Relaxed structures from a DFT study of the Si vacancy at the Si core of the Frank partial of vacancy type in SiC (P63mc)

They can include metastable forms and reference structures, such as a clean host or a free molecule. Learned potentials proposed many of the starting structures, and made any amorphous part.

The defect in the dipole's cell (C360Si359, charge +1, net moment 1 μB), relaxed in r2SCAN:
719
Lattice="15.9459 -19.0004 0.0069 16.0182 19.0004 0.1043 0 0 12.3107" pbc="T T T"
C 15.933 -9.076 0.032
Si 19.47 -8.439 0.046
C 19.478 -6.553 0.066
C 14.195 -6.486 0.05
Si 15.982 -5.932 0.065
Si 21.232 -5.874 0.069
C 16.03 -4.061 0.098
C 21.245 -4.013 0.085
C 10.71 -3.705 0.07
Si 17.794 -3.441 0.1
Si 12.551 -3.339 0.1
C 17.87 -1.568 0.134
Si 16.134 -0.938 0.148
Si 21.346 -0.933 0.138
C 8.99 2.87 0.117
C 19.51 3.416 0.135
Si 10.739 3.754 0.15
Si 21.269 3.973 0.122
Si 16.037 4.056 0.142
C 26.59 5.336 0.109
C 10.688 5.606 0.113
Si 7.113 5.749 0.065
C 21.282 5.839 0.095
C 16.011 5.928 0.116
Si 12.459 6.377 0.114
Si 17.772 6.569 0.107
C 7.125 7.653 0.063
C 12.467 8.253 0.094
C 17.769 8.46 0.088
Si 10.659 8.684 0.085
Si 15.992 9.075 0.089
C 10.662 10.564 0.065
C 12.69 -1.511 0.18
Si 10.987 -0.871 0.242
C 28.272 -0.433 0.209
C 16.133 0.927 0.177
C 21.394 0.912 0.217
Si 19.598 1.549 0.177
Si 14.398 1.551 0.197
C 14.297 3.409 0.155
C 11.047 0.916 0.288
Si 9.239 1.046 0.395
Si 6.332 0.248 1.226
C 25.375 0.44 1.319
C 7.999 -3.322 1.403
Si 4.458 -2.31 1.424
C 4.494 -0.356 1.358
Si 0.808 0.32 1.45
C 16.781 -16.755 1.482
C 18.613 -14.201 1.525
C 13.233 -14.029 1.516
Si 15.029 -13.486 1.524
Si 20.399 -13.517 1.549
C 15.041 -11.568 1.549
C 9.723 -11.068 1.536
Si 13.286 -10.815 1.545
C 7.943 -8.377 1.506
Si 11.515 -8.143 1.544
C 6.166 -5.673 1.479
Si 7.971 -5.23 1.462
C 2.634 -2.904 1.454
Si 24.24 -1.103 1.505
Si 27.272 0.531 1.5
C 6.347 2.287 1.478
Si 2.657 2.88 1.477
C 20.399 -11.589 1.573
Si 18.603 -10.998 1.563
C 18.596 -9.099 1.58
C 13.266 -8.923 1.56
C 23.925 -8.747 1.598
Si 16.827 -8.46 1.577
Si 22.117 -8.308 1.594
C 16.843 -6.569 1.601
C 22.119 -6.441 1.605
C 11.52 -6.26 1.56
Si 18.609 -5.941 1.608
Si 13.341 -5.832 1.592
Si 23.871 -5.72 1.601
C 18.645 -4.067 1.632
C 13.398 -3.982 1.635
C 23.854 -3.905 1.599
Si 15.184 -3.42 1.642
Si 20.394 -3.408 1.631
Si 9.815 -3.019 1.612
Si 25.502 -2.976 1.589
C 29.138 -2.976 1.597
C 30.943 -0.317 1.579
C 27.376 2.549 1.594
Si 29.194 3.031 1.599
Si 8.034 3.315 1.629
Si 23.876 3.824 1.603
C 8.026 5.218 1.617
C 23.929 5.667 1.606
C 18.643 5.927 1.646
Si 25.746 6.045 1.635
Si 9.776 6.101 1.644
Si 20.418 6.503 1.633
C 9.796 7.981 1.626
Si 7.981 8.376 1.604
C 15.122 8.42 1.631
C 20.418 8.387 1.619
Si 23.989 8.735 1.617
Si 13.329 8.941 1.629
Si 18.656 9.074 1.622
C 13.319 10.839 1.61
C 18.643 10.973 1.607
Si 11.51 11.301 1.6
Si 22.201 11.416 1.604
Si 16.86 11.627 1.606
C 11.497 13.22 1.586
C 16.846 13.549 1.59
Si 13.231 14.068 1.594
Si 18.641 14.169 1.582
Si 14.992 16.741 1.576
C 15.276 -1.555 1.685
C 20.48 -1.544 1.668
Si 13.554 -0.916 1.716
Si 18.73 -0.94 1.675
C 13.571 0.925 1.744
C 18.733 0.927 1.707
Si 16.982 1.561 1.704
C 11.68 3.321 1.7
C 16.904 3.436 1.68
C 22.1 3.358 1.679
Si 13.414 3.992 1.688
Si 18.651 4.051 1.671
C 13.371 5.84 1.657
Si 15.126 6.536 1.651
C 9.936 -1.181 1.812
Si 11.837 1.51 1.801
Si 22.219 1.512 1.844
C 8.766 -0.103 2.061
C 7.306 -0.57 2.578
Si 24.515 1.283 2.808
Si 7.18 -2.523 2.897
Si 3.564 0.308 2.933
C 14.046 -16.692 3.03
Si 15.873 -16.098 3.03
Si 8.848 -7.846 3.044
C 8.835 -5.946 3.02
Si 5.313 -4.951 3.011
C 5.348 -3.003 2.972
C 1.734 -0.328 2.976
C 3.584 2.238 3.008
Si 5.395 2.914 3.028
C 15.912 -14.173 3.058
Si 17.708 -13.556 3.069
Si 12.381 -13.291 3.06
C 17.715 -11.638 3.097
C 12.381 -11.376 3.078
Si 15.94 -10.97 3.092
Si 21.261 -10.886 3.121
Si 10.636 -10.556 3.074
C 15.934 -9.074 3.111
C 21.251 -8.999 3.127
C 10.602 -8.666 3.079
Si 14.178 -8.365 3.105
Si 19.472 -8.437 3.125
Si 24.8 -8.044 3.141
C 14.196 -6.486 3.129
C 19.481 -6.548 3.144
C 24.804 -6.176 3.139
Si 15.982 -5.932 3.143
Si 21.237 -5.867 3.145
Si 10.663 -5.573 3.098
Si 26.524 -5.268 3.135
C 10.71 -3.704 3.147
Si 22.999 -3.317 3.127
C 26.497 -3.333 3.129
Si 28.176 -2.348 3.115
C 23.17 -1.413 3.096
C 28.101 -0.272 3.084
Si 29.988 0.353 3.103
C 24.71 3.098 3.101
Si 26.554 3.338 3.141
C 5.38 4.871 3.08
Si 7.113 5.749 3.143
Si 23.069 6.339 3.148
C 7.125 7.653 3.141
C 10.665 10.561 3.142
C 21.303 10.848 3.144
C 15.977 10.975 3.148
Si 14.178 11.544 3.147
Si 19.538 11.584 3.143
C 14.156 13.478 3.134
C 19.531 13.505 3.124
Si 15.935 14.178 3.128
C 15.917 16.107 3.115
Si 17.735 16.746 3.098
C 16.03 -4.06 3.175
C 21.257 -3.999 3.16
Si 17.794 -3.44 3.176
Si 12.551 -3.338 3.178
C 17.869 -1.566 3.208
Si 16.133 -0.937 3.223
Si 21.366 -0.915 3.203
C 16.136 0.929 3.243
C 8.989 2.87 3.195
C 14.296 3.409 3.229
C 19.494 3.42 3.217
Si 10.739 3.754 3.227
Si 21.248 3.991 3.208
Si 16.036 4.056 3.215
C 26.6 5.261 3.158
C 10.688 5.606 3.19
C 16.01 5.927 3.191
C 21.273 5.852 3.178
Si 12.459 6.376 3.192
Si 17.771 6.569 3.182
C 23.072 8.213 3.153
C 12.468 8.251 3.172
C 17.768 8.46 3.164
Si 10.66 8.682 3.163
Si 21.318 8.958 3.155
Si 15.992 9.074 3.165
C 12.689 -1.511 3.257
Si 10.987 -0.871 3.319
C 21.296 0.917 3.332
Si 14.399 1.551 3.269
Si 19.555 1.551 3.267
C 11.047 0.917 3.364
Si 9.239 1.046 3.473
Si 6.333 0.249 4.304
C 4.497 -0.356 4.437
C 25.264 0.461 4.433
Si 7.971 -5.23 4.54
C 8 -3.322 4.481
C 2.636 -2.905 4.532
Si 4.459 -2.31 4.503
Si 0.793 0.321 4.523
C 16.781 -16.755 4.564
C 18.614 -14.201 4.604
C 13.229 -14.037 4.594
Si 15.027 -13.489 4.602
Si 20.4 -13.517 4.628
C 15.039 -11.57 4.626
C 9.727 -11.092 4.606
Si 18.603 -10.998 4.642
Si 13.283 -10.821 4.622
C 13.265 -8.928 4.637
C 7.945 -8.38 4.582
Si 11.516 -8.142 4.623
C 11.521 -6.259 4.638
C 6.166 -5.674 4.557
Si 24.23 -1.105 4.614
C 30.903 -0.311 4.645
Si 27.192 0.537 4.59
C 6.346 2.288 4.557
Si 2.657 2.879 4.557
Si 14.979 16.748 4.649
C 20.399 -11.591 4.652
C 18.596 -9.099 4.658
C 23.924 -8.751 4.677
Si 16.828 -8.459 4.656
Si 22.117 -8.308 4.671
C 16.843 -6.569 4.679
C 22.118 -6.44 4.681
Si 18.61 -5.94 4.685
Si 13.341 -5.832 4.669
Si 23.867 -5.713 4.674
C 18.646 -4.066 4.708
C 13.398 -3.981 4.712
C 23.846 -3.891 4.67
Si 15.183 -3.42 4.719
Si 20.397 -3.407 4.704
Si 9.816 -3.019 4.69
Si 25.5 -2.976 4.671
C 29.118 -2.942 4.66
C 20.49 -1.546 4.733
Si 18.73 -0.94 4.747
C 27.364 2.524 4.673
Si 29.187 3.025 4.679
Si 8.034 3.315 4.708
Si 23.877 3.8 4.658
Si 18.636 4.057 4.748
C 8.026 5.218 4.695
C 23.929 5.649 4.673
C 13.372 5.839 4.734
C 18.637 5.932 4.724
Si 25.752 6.008 4.697
Si 9.777 6.1 4.722
Si 15.127 6.535 4.728
Si 20.408 6.515 4.71
C 9.796 7.98 4.704
Si 7.98 8.373 4.682
C 15.124 8.419 4.708
C 20.414 8.395 4.696
Si 23.992 8.731 4.691
Si 13.33 8.938 4.707
Si 18.653 9.076 4.7
C 13.32 10.834 4.687
C 18.642 10.974 4.685
Si 11.512 11.296 4.68
Si 22.201 11.414 4.682
Si 16.86 11.627 4.684
C 11.499 13.213 4.669
C 16.848 13.548 4.667
Si 13.224 14.079 4.666
Si 18.642 14.169 4.66
C 15.274 -1.554 4.76
Si 13.553 -0.915 4.792
C 13.572 0.926 4.819
C 18.693 0.925 4.789
Si 16.959 1.562 4.784
C 11.68 3.321 4.777
C 16.892 3.437 4.757
C 22.088 3.362 4.75
Si 13.415 3.991 4.765
C 9.937 -1.181 4.89
Si 11.837 1.511 4.877
Si 22.163 1.517 4.923
C 8.767 -0.102 5.139
C 7.307 -0.571 5.655
Si 24.465 1.272 5.93
C 5.349 -3.003 6.05
Si 7.18 -2.523 5.975
C 1.727 -0.328 6.047
Si 3.561 0.308 6.008
C 14.033 -16.697 6.111
Si 15.864 -16.101 6.11
C 15.907 -14.176 6.137
Si 17.704 -13.558 6.147
Si 12.375 -13.301 6.139
Si 10.635 -10.564 6.146
Si 8.848 -7.848 6.121
C 8.835 -5.948 6.098
Si 5.313 -4.952 6.089
C 3.582 2.237 6.087
Si 5.394 2.914 6.107
C 17.713 -11.64 6.174
C 12.379 -11.384 6.156
Si 15.937 -10.973 6.17
Si 21.261 -10.886 6.199
C 15.933 -9.076 6.188
C 21.251 -9 6.205
C 10.601 -8.671 6.153
Si 14.177 -8.367 6.182
Si 19.471 -8.438 6.203
Si 24.799 -8.045 6.216
C 19.479 -6.55 6.222
C 14.195 -6.488 6.206
C 24.802 -6.176 6.21
Si 15.981 -5.933 6.22
Si 21.235 -5.871 6.223
Si 10.663 -5.573 6.176
Si 26.522 -5.27 6.215
C 21.25 -4.004 6.236
C 10.71 -3.704 6.225
Si 22.989 -3.322 6.206
C 26.492 -3.34 6.21
Si 28.162 -2.345 6.196
C 23.147 -1.42 6.18
C 28.049 -0.276 6.163
Si 29.96 0.351 6.184
C 24.689 3.091 6.181
Si 26.536 3.321 6.225
C 5.379 4.87 6.159
C 26.593 5.247 6.234
Si 7.113 5.748 6.221
C 21.267 5.864 6.247
Si 23.066 6.342 6.215
C 7.125 7.652 6.22
C 23.072 8.214 6.225
C 12.468 8.25 6.25
C 17.768 8.461 6.243
Si 10.661 8.681 6.241
Si 21.318 8.959 6.232
Si 15.992 9.074 6.244
C 10.664 10.561 6.222
C 21.303 10.848 6.223
C 15.976 10.975 6.226
Si 14.177 11.544 6.221
Si 19.538 11.584 6.221
C 14.155 13.479 6.203
C 19.532 13.505 6.202
Si 15.934 14.179 6.202
C 15.913 16.108 6.185
Si 17.732 16.745 6.172
C 16.028 -4.061 6.252
Si 17.791 -3.441 6.252
Si 12.552 -3.338 6.256
C 17.863 -1.568 6.279
C 12.691 -1.51 6.335
Si 16.129 -0.936 6.298
Si 21.347 -0.919 6.278
C 16.122 0.929 6.325
Si 14.392 1.552 6.349
Si 19.517 1.553 6.338
C 8.99 2.87 6.272
C 14.293 3.409 6.309
C 19.48 3.424 6.288
Si 10.739 3.754 6.305
Si 21.23 4.008 6.273
Si 16.032 4.057 6.296
C 10.688 5.606 6.269
C 16.009 5.928 6.271
Si 12.46 6.376 6.27
Si 17.77 6.571 6.262
Si 10.988 -0.871 6.397
C 11.049 0.917 6.442
C 21.243 0.912 6.397
Si 9.24 1.046 6.551
Si 6.331 0.248 7.381
C 4.494 -0.357 7.513
C 16.77 -16.758 7.644
C 6.166 -5.674 7.635
Si 7.971 -5.231 7.618
C 8 -3.322 7.559
C 2.634 -2.905 7.607
Si 4.458 -2.311 7.579
Si 0.791 0.318 7.595
C 25.226 0.45 7.59
C 6.347 2.287 7.634
Si 2.651 2.878 7.636
C 18.61 -14.203 7.682
C 13.22 -14.045 7.675
Si 15.018 -13.495 7.681
Si 20.398 -13.518 7.706
C 15.035 -11.575 7.703
C 20.398 -11.59 7.73
C 9.725 -11.085 7.679
Si 18.602 -11 7.719
Si 13.28 -10.824 7.7
C 18.595 -9.101 7.736
C 13.264 -8.929 7.714
Si 16.827 -8.462 7.733
C 7.944 -8.381 7.659
Si 22.116 -8.309 7.748
Si 11.514 -8.145 7.698
C 11.521 -6.261 7.714
Si 13.341 -5.832 7.746
Si 23.867 -5.721 7.748
C 23.843 -3.906 7.741
Si 25.49 -2.977 7.748
C 29.127 -2.973 7.722
Si 24.197 -1.121 7.71
C 30.91 -0.319 7.71
Si 27.16 0.53 7.724
Si 23.852 3.832 7.716
C 23.92 5.67 7.741
C 16.846 13.549 7.743
Si 13.227 14.069 7.737
Si 18.641 14.169 7.736
Si 14.98 16.741 7.72
C 23.924 -8.748 7.756
C 16.841 -6.572 7.756
C 22.116 -6.443 7.759
Si 18.607 -5.943 7.763
C 18.638 -4.07 7.785
C 13.398 -3.981 7.79
Si 15.184 -3.42 7.797
Si 20.386 -3.415 7.779
Si 9.816 -3.019 7.768
C 15.277 -1.554 7.84
C 20.458 -1.555 7.796
Si 18.712 -0.94 7.82
C 27.344 2.514 7.769
Si 29.167 3.013 7.765
Si 8.034 3.314 7.785
C 16.892 3.438 7.838
C 22.062 3.391 7.805
Si 13.414 3.992 7.845
Si 18.637 4.057 7.828
C 8.026 5.217 7.773
C 13.372 5.84 7.813
C 18.639 5.932 7.804
Si 25.745 6.017 7.77
Si 9.777 6.1 7.799
Si 15.127 6.535 7.807
Si 20.412 6.511 7.792
C 9.796 7.98 7.782
Si 7.981 8.375 7.76
C 15.123 8.42 7.787
C 20.416 8.393 7.776
Si 23.991 8.729 7.767
Si 13.329 8.94 7.785
Si 18.655 9.075 7.779
C 13.319 10.838 7.764
C 18.642 10.974 7.763
Si 11.51 11.3 7.76
Si 22.201 11.414 7.759
Si 16.859 11.627 7.761
C 11.495 13.217 7.751
Si 13.554 -0.915 7.871
C 13.572 0.926 7.902
C 18.677 0.926 7.869
Si 22.099 1.545 7.939
Si 16.949 1.563 7.865
C 11.68 3.321 7.856
C 9.938 -1.181 7.968
Si 11.837 1.511 7.957
C 8.767 -0.102 8.217
C 7.306 -0.57 8.733
Si 24.278 1.362 8.915
C 5.348 -3.003 9.127
Si 7.18 -2.523 9.053
C 28.186 -0.43 9.055
C 1.726 -0.329 9.123
Si 3.56 0.307 9.084
Si 15.845 -16.109 9.193
C 15.899 -14.183 9.215
Si 17.699 -13.562 9.225
Si 12.365 -13.302 9.219
C 12.378 -11.381 9.235
Si 15.935 -10.976 9.248
Si 10.634 -10.562 9.222
C 10.6 -8.67 9.23
Si 8.847 -7.848 9.198
C 8.835 -5.948 9.175
Si 5.313 -4.952 9.166
C 23.073 -1.484 9.221
C 3.582 2.236 9.163
Si 5.394 2.913 9.184
C 24.663 3.132 9.225
C 5.379 4.87 9.236
Si 17.732 16.745 9.249
C 17.711 -11.643 9.251
Si 21.261 -10.885 9.277
C 15.932 -9.078 9.266
C 21.251 -8.997 9.284
Si 14.177 -8.366 9.258
Si 19.469 -8.44 9.28
Si 24.798 -8.039 9.297
C 19.476 -6.554 9.3
C 14.195 -6.487 9.282
C 24.8 -6.167 9.292
Si 15.981 -5.933 9.298
Si 21.23 -5.876 9.3
Si 10.663 -5.573 9.253
Si 26.517 -5.256 9.297
C 16.029 -4.061 9.33
C 21.238 -4.015 9.313
C 10.71 -3.705 9.303
Si 17.792 -3.442 9.332
Si 12.552 -3.338 9.333
Si 22.972 -3.344 9.271
C 26.484 -3.316 9.292
Si 28.181 -2.373 9.258
Si 21.31 -0.933 9.33
Si 29.967 0.33 9.258
C 30.021 2.284 9.302
Si 26.501 3.339 9.311
C 26.579 5.272 9.303
C 10.688 5.606 9.346
Si 7.113 5.749 9.299
C 21.273 5.853 9.336
Si 23.07 6.339 9.299
Si 12.459 6.377 9.348
Si 17.771 6.57 9.342
C 7.125 7.653 9.297
C 23.074 8.212 9.306
C 12.467 8.252 9.328
C 17.769 8.461 9.322
Si 10.659 8.683 9.319
Si 21.319 8.958 9.312
Si 15.992 9.075 9.322
C 10.662 10.563 9.299
C 21.303 10.848 9.301
C 15.977 10.975 9.304
Si 14.177 11.545 9.3
Si 19.538 11.584 9.298
C 14.154 13.48 9.282
C 19.531 13.505 9.279
Si 15.933 14.178 9.279
C 15.913 16.107 9.262
C 17.868 -1.567 9.364
C 12.691 -1.511 9.413
Si 16.132 -0.936 9.381
C 16.129 0.929 9.413
C 21.233 0.905 9.444
Si 14.395 1.551 9.432
Si 19.516 1.55 9.411
C 8.99 2.87 9.35
C 14.295 3.409 9.389
C 19.489 3.421 9.37
Si 10.739 3.754 9.383
Si 21.246 3.994 9.356
Si 16.035 4.056 9.376
C 16.011 5.928 9.35
Si 10.988 -0.871 9.475
C 11.048 0.917 9.521
Si 9.239 1.045 9.629
Si 6.331 0.248 10.458
C 7.999 -3.322 10.636
C 4.494 -0.357 10.59
C 16.776 -16.76 10.717
C 7.943 -8.379 10.738
C 6.166 -5.673 10.712
Si 7.971 -5.23 10.695
C 2.633 -2.905 10.685
Si 4.457 -2.31 10.657
Si 0.796 0.317 10.673
C 24.015 0.766 10.692
C 6.347 2.287 10.711
Si 2.653 2.877 10.711
C 18.611 -14.203 10.758
C 13.209 -14.051 10.753
Si 15.01 -13.502 10.757
Si 20.398 -13.518 10.782
C 15.034 -11.576 10.781
C 20.398 -11.591 10.807
C 9.724 -11.078 10.76
Si 18.601 -11.001 10.796
Si 13.283 -10.818 10.774
C 18.595 -9.102 10.813
C 13.265 -8.925 10.79
C 23.924 -8.748 10.832
Si 16.826 -8.461 10.81
Si 22.121 -8.301 10.826
Si 11.514 -8.144 10.776
C 16.841 -6.571 10.834
C 22.124 -6.429 10.837
C 11.52 -6.26 10.792
Si 18.607 -5.942 10.841
Si 13.341 -5.833 10.824
Si 23.877 -5.688 10.829
C 23.858 -3.851 10.824
Si 9.815 -3.019 10.845
C 29.127 -2.963 10.811
Si 25.496 -2.869 10.822
Si 23.974 -1.068 10.79
C 30.917 -0.322 10.791
Si 23.879 3.815 10.807
C 8.026 5.218 10.85
C 23.926 5.659 10.833
Si 7.98 8.376 10.837
Si 23.991 8.732 10.847
C 13.319 10.838 10.842
C 18.643 10.973 10.841
Si 11.511 11.301 10.835
Si 22.201 11.415 10.837
Si 16.86 11.628 10.839
C 11.498 13.216 10.823
C 16.846 13.549 10.822
Si 13.228 14.074 10.819
Si 18.64 14.169 10.814
Si 14.983 16.739 10.801
C 18.642 -4.068 10.865
C 13.398 -3.982 10.868
Si 15.184 -3.42 10.875
Si 20.393 -3.414 10.863
C 15.277 -1.555 10.919
C 20.48 -1.549 10.894
Si 13.554 -0.916 10.95
Si 18.726 -0.942 10.908
Si 22.186 1.465 10.938
C 27.228 2.679 10.89
Si 29.097 2.971 10.851
Si 8.034 3.314 10.863
C 11.681 3.321 10.934
C 22.113 3.322 10.886
C 16.9 3.436 10.918
Si 13.415 3.992 10.923
Si 18.646 4.054 10.908
C 13.372 5.84 10.891
C 18.642 5.929 10.883
Si 25.747 6.029 10.851
Si 9.776 6.101 10.877
Si 15.127 6.536 10.885
Si 20.416 6.508 10.872
C 9.795 7.981 10.86
C 15.123 8.42 10.865
C 20.417 8.39 10.855
Si 13.329 8.941 10.862
Si 18.656 9.075 10.857
C 9.937 -1.181 11.045
C 13.572 0.926 10.981
C 18.709 0.924 10.96
Si 11.837 1.51 11.035
Si 16.969 1.561 10.951
C 8.766 -0.102 11.294
C 7.305 -0.57 11.81
Si 7.179 -2.523 12.13
Si 25.037 1.414 12.057
Si 5.313 -4.951 12.244
C 5.348 -3.003 12.205
C 1.729 -0.328 12.203
Si 3.562 0.308 12.162
C 3.584 2.237 12.24
C 14.027 -16.713 12.262
Si 15.858 -16.104 12.259
C 15.905 -14.178 12.29
Si 17.703 -13.559 12.3
Si 12.382 -13.275 12.295
C 17.712 -11.641 12.329
C 12.387 -11.365 12.312
Si 15.937 -10.973 12.323
Si 10.634 -10.558 12.304
C 10.6 -8.668 12.31
Si 14.177 -8.365 12.336
Si 8.847 -7.847 12.277
C 8.834 -5.947 12.253
Si 10.663 -5.573 12.331
Si 30.016 0.329 12.344
Si 5.395 2.914 12.261
C 5.379 4.871 12.313
C 15.915 16.107 12.343
Si 17.733 16.746 12.328
Si 21.261 -10.884 12.353
C 21.252 -8.996 12.359
Si 24.799 -8.037 12.37
C 24.802 -6.164 12.366
Si 26.52 -5.253 12.36
Si 22.983 -3.347 12.38
C 26.494 -3.309 12.351
Si 28.203 -2.374 12.365
C 23.096 -1.488 12.383
C 24.692 3.155 12.367
Si 26.556 3.455 12.398
Si 23.074 6.339 12.381
C 23.075 8.213 12.386
Si 21.32 8.958 12.39
C 21.304 10.848 12.378
C 15.977 10.975 12.381
Si 14.178 11.545 12.378
Si 19.538 11.584 12.376
C 14.155 13.481 12.363
C 19.53 13.505 12.357
Si 15.934 14.178 12.359
